Relaxed surfaces of Sc3IrS6 (Fdd2)

Miller indices refer to the conventional cell with roughly a = 10.2 Å, b = 7.2 Å, c = 21.6 Å. A slab's termination, or an adsorbate's site, needn't be the most stable one. Unless it was free, the lattice is the bulk crystal's, which may come from another functional.

A (100) slab (4 Ir, 24 S and 12 Sc atoms), relaxed in r2SCAN+rVV10:
40
Lattice="7.3227 0 0 -3.6613 10.6069 0 0 0 22.8277" pbc="T T F"
S 0.175 6.859 7.076
S 7.104 0.065 7.446
S 3.829 0.084 7.486
S -0.162 3.462 7.618
S 3.606 6.974 7.621
S 3.829 3.538 7.692
Sc 1.776 8.748 7.661
Sc 1.746 5.079 7.797
Ir 5.503 1.733 7.89
Sc -1.727 5.39 7.853
Sc -0.013 0.07 9.897
Sc 0.008 10.601 9.927
S -1.904 8.837 10.007
Ir 3.661 7.113 10.105
S 1.885 8.823 10.125
S 5.47 1.802 10.177
S 1.929 5.47 10.244
S 1.844 1.809 10.301
Sc 3.635 3.575 10.298
S 5.386 5.476 10.286
S 3.555 0.173 12.542
S 3.675 7.113 12.526
Sc -1.857 8.879 12.53
S 0.098 0.166 12.583
Ir 1.831 1.81 12.723
S 0.054 3.52 12.703
S -0.022 7.105 12.651
S 3.588 3.534 12.82
Sc -1.823 5.297 12.9
Sc 1.818 5.373 12.931
Ir 0.011 7.037 14.938
Sc 3.765 0.086 14.975
Sc 3.577 10.383 15.031
S -1.663 8.841 15.136
S 1.776 1.671 15.207
Sc -0.054 3.444 15.167
S 1.668 8.766 15.21
S -1.663 5.387 15.342
S 1.612 5.368 15.381
S 5.667 1.556 15.752

A (100) slab with H added as an adsorbate (1 H, 4 Ir, 24 S and 12 Sc atoms, net moment 0.9 μB), relaxed in r2SCAN+rVV10 with the first 20 atoms held:
41
Lattice="7.3227 0 0 -3.6613 10.6069 0 0 0 22.8277" pbc="T T F"
S 0.175 6.859 5.826
S 3.829 0.084 6.236
S 7.104 0.065 6.196
S -0.162 3.462 6.368
S 3.829 3.538 6.442
S 3.606 6.974 6.371
Sc 1.776 8.748 6.411
Sc 1.746 5.079 6.547
Ir 5.503 1.733 6.64
Sc -1.727 5.39 6.603
Sc -0.013 0.07 8.647
Sc 0.008 10.601 8.677
S -1.904 8.837 8.757
S 5.47 1.802 8.927
Ir 3.661 7.113 8.855
S 1.885 8.823 8.875
Sc 3.635 3.575 9.048
S 1.929 5.47 8.994
S 5.386 5.476 9.036
S 1.844 1.809 9.051
S 0.137 0.162 11.343
S 3.572 0.193 11.299
S -0.03 7.093 11.337
S 3.684 7.138 11.278
Sc -1.795 8.853 11.308
Ir 1.846 1.829 11.48
S 0.064 3.534 11.479
S 3.583 3.577 11.575
Sc -1.817 5.324 11.633
Sc 1.789 5.44 11.676
Sc 3.778 0.106 13.731
Sc 3.601 10.434 13.795
Sc -0.034 3.473 13.947
Ir 0.029 7.075 13.899
S -1.669 8.887 13.936
S 1.801 1.712 13.954
S 1.707 8.808 13.991
S -1.645 5.425 14.12
S 1.646 5.381 14.153
S 5.667 1.606 14.486
H 0.067 7.08 15.468

A (100) slab with H added as an adsorbate (1 H, 4 Ir, 24 S and 12 Sc atoms, net moment 1 μB), relaxed in r2SCAN+rVV10 with the first 20 atoms held:
41
Lattice="7.3227 0 0 -3.6613 10.6069 0 0 0 22.8277" pbc="T T F"
S 0.175 6.859 5.826
S 3.829 0.084 6.236
S 7.104 0.065 6.196
S -0.162 3.462 6.368
S 3.829 3.538 6.442
S 3.606 6.974 6.371
Sc 1.776 8.748 6.411
Sc 1.746 5.079 6.547
Ir 5.503 1.733 6.64
Sc -1.727 5.39 6.603
Sc -0.013 0.07 8.647
Sc 0.008 10.601 8.677
S -1.904 8.837 8.757
S 5.47 1.802 8.927
Ir 3.661 7.113 8.855
S 1.885 8.823 8.875
Sc 3.635 3.575 9.048
S 1.929 5.47 8.994
S 5.386 5.476 9.036
S 1.844 1.809 9.051
S -0.007 7.107 11.236
S 0.125 0.136 11.312
S 3.59 0.176 11.287
S 3.674 7.128 11.282
Sc -1.785 8.818 11.302
Ir 1.849 1.802 11.503
S 0.054 3.505 11.522
S 3.562 3.563 11.571
Sc -1.783 5.361 11.646
Sc 1.771 5.421 11.725
Sc 3.74 0.238 13.688
Ir -0.081 6.972 13.666
Sc -3.527 10.546 13.717
S -1.628 8.905 13.941
S 1.828 1.799 13.981
Sc -0.136 3.561 13.993
S 1.652 8.713 13.961
S -1.792 5.396 14.11
S 1.554 5.366 14.206
S 5.73 1.49 14.603
H 1.654 8.762 15.308

A (100) slab with H added as an adsorbate (1 H, 4 Ir, 24 S and 12 Sc atoms, net moment 1 μB), relaxed in r2SCAN+rVV10 with the first 20 atoms held:
41
Lattice="7.3227 0 0 -3.6613 10.6069 0 0 0 22.8277" pbc="T T F"
S 0.175 6.859 5.826
S 3.829 0.084 6.236
S 7.104 0.065 6.196
S -0.162 3.462 6.368
S 3.829 3.538 6.442
S 3.606 6.974 6.371
Sc 1.776 8.748 6.411
Sc 1.746 5.079 6.547
Ir 5.503 1.733 6.64
Sc -1.727 5.39 6.603
Sc -0.013 0.07 8.647
Sc 0.008 10.601 8.677
S -1.904 8.837 8.757
S 5.47 1.802 8.927
Ir 3.661 7.113 8.855
S 1.885 8.823 8.875
Sc 3.635 3.575 9.048
S 1.929 5.47 8.994
S 5.386 5.476 9.036
S 1.844 1.809 9.051
S -0.024 7.118 11.238
S 0.135 0.161 11.34
S 3.572 0.194 11.307
S 3.689 7.136 11.294
Sc -1.795 8.855 11.3
Ir 1.846 1.827 11.477
S 0.068 3.528 11.459
S 3.565 3.601 11.575
Sc 1.774 5.459 11.592
Sc -1.778 5.346 11.664
Sc 3.778 0.034 13.731
Ir 0.063 7.099 13.673
Sc 3.624 10.366 13.774
Sc -0.099 3.305 13.894
S -1.66 8.832 13.931
S 1.815 1.686 13.964
S 1.728 8.784 13.971
S -1.561 5.37 14.124
S 1.553 5.418 14.195
S 5.667 1.538 14.528
H 2.816 5.827 14.481

A (100) slab with H added as an adsorbate (1 H, 4 Ir, 24 S and 12 Sc atoms, net moment 1 μB), relaxed in HSE06+D4 with the first 20 atoms held:
41
Lattice="7.3227 0 0 -3.6613 10.6069 0 0 0 22.8277" pbc="T T F"
S 0.175 6.859 5.826
S 3.829 0.084 6.236
S 7.104 0.065 6.196
S -0.162 3.462 6.368
S 3.829 3.538 6.442
S 3.606 6.974 6.371
Sc 1.776 8.748 6.411
Sc 1.746 5.079 6.547
Ir 5.503 1.733 6.64
Sc -1.727 5.39 6.603
Sc -0.013 0.07 8.647
Sc 0.008 10.601 8.677
S -1.904 8.837 8.757
S 5.47 1.802 8.927
Ir 3.661 7.113 8.855
S 1.885 8.823 8.875
Sc 3.635 3.575 9.048
S 1.929 5.47 8.994
S 5.386 5.476 9.036
S 1.844 1.809 9.051
S -0.015 7.102 11.183
S 0.147 0.144 11.28
S 3.569 0.186 11.261
S 3.683 7.13 11.26
Sc -1.776 8.809 11.285
Ir 1.845 1.818 11.469
S 0.062 3.519 11.473
S 3.551 3.576 11.551
Sc -1.781 5.368 11.61
Sc 1.771 5.435 11.684
Sc 3.73 0.255 13.646
Ir -0.092 7.007 13.615
Sc -3.539 10.544 13.668
S 1.81 1.797 13.933
Sc -0.133 3.565 13.928
S 1.629 8.733 13.901
S -1.634 8.926 13.897
S -1.779 5.402 14.056
S 1.534 5.383 14.147
S 5.729 1.496 14.527
H 1.652 8.765 15.246

A (100) slab (4 Ir, 24 S and 12 Sc atoms), relaxed in HSE06+D4 with the first 20 atoms held:
40
Lattice="7.3227 0 0 -3.6613 10.6069 0 0 0 22.8277" pbc="T T F"
S 0.175 6.859 5.826
S 3.829 0.084 6.236
S 7.104 0.065 6.196
S -0.162 3.462 6.368
S 3.829 3.538 6.442
S 3.606 6.974 6.371
Sc 1.776 8.748 6.411
Sc 1.746 5.079 6.547
Ir 5.503 1.733 6.64
Sc -1.727 5.39 6.603
Sc -0.013 0.07 8.647
Sc 0.008 10.601 8.677
S -1.904 8.837 8.757
S 5.47 1.802 8.927
Ir 3.661 7.113 8.855
S 1.885 8.823 8.875
Sc 3.635 3.575 9.048
S 1.929 5.47 8.994
S 5.386 5.476 9.036
S 1.844 1.809 9.051
S 0.115 0.172 11.301
S 3.532 0.179 11.262
S 3.681 7.107 11.257
Sc -1.856 8.872 11.259
Ir 1.824 1.817 11.447
S 0.062 3.529 11.407
S -0.039 7.093 11.398
S 3.577 3.538 11.552
Sc 5.489 5.288 11.615
Sc 1.818 5.382 11.638
Sc 3.765 0.107 13.68
Ir 0.006 7.063 13.676
Sc 3.566 10.389 13.733
S -1.659 8.866 13.842
S 1.76 1.664 13.915
Sc -0.045 3.449 13.856
S 1.658 8.795 13.906
S -1.648 5.391 14.042
S 1.601 5.379 14.077
S 5.671 1.564 14.44

A (100) slab with H added as an adsorbate (1 H, 4 Ir, 24 S and 12 Sc atoms, net moment 1 μB), relaxed in HSE06+D4 with the first 20 atoms held:
41
Lattice="7.3227 0 0 -3.6613 10.6069 0 0 0 22.8277" pbc="T T F"
S 0.175 6.859 5.826
S 3.829 0.084 6.236
S 7.104 0.065 6.196
S -0.162 3.462 6.368
S 3.829 3.538 6.442
S 3.606 6.974 6.371
Sc 1.776 8.748 6.411
Sc 1.746 5.079 6.547
Ir 5.503 1.733 6.64
Sc -1.727 5.39 6.603
Sc -0.013 0.07 8.647
Sc 0.008 10.601 8.677
S -1.904 8.837 8.757
S 5.47 1.802 8.927
Ir 3.661 7.113 8.855
S 1.885 8.823 8.875
Sc 3.635 3.575 9.048
S 1.929 5.47 8.994
S 5.386 5.476 9.036
S 1.844 1.809 9.051
S 0.146 0.175 11.309
S 3.564 0.205 11.26
S -0.06 7.08 11.293
S 3.687 7.145 11.259
Sc -1.794 8.86 11.289
S 0.079 3.548 11.449
Ir 1.844 1.839 11.459
S 3.572 3.581 11.557
Sc 5.483 5.315 11.601
Sc 1.793 5.455 11.644
Sc 3.783 0.221 13.664
Sc 3.676 10.504 13.735
Ir 0.07 7.187 13.792
S 1.806 1.768 13.927
Sc -0.016 3.565 13.901
S 1.676 8.843 13.937
S -1.624 8.977 13.883
S 1.669 5.439 14.091
S -1.612 5.497 14.05
S 5.723 1.624 14.444
H -0.014 7.115 15.361
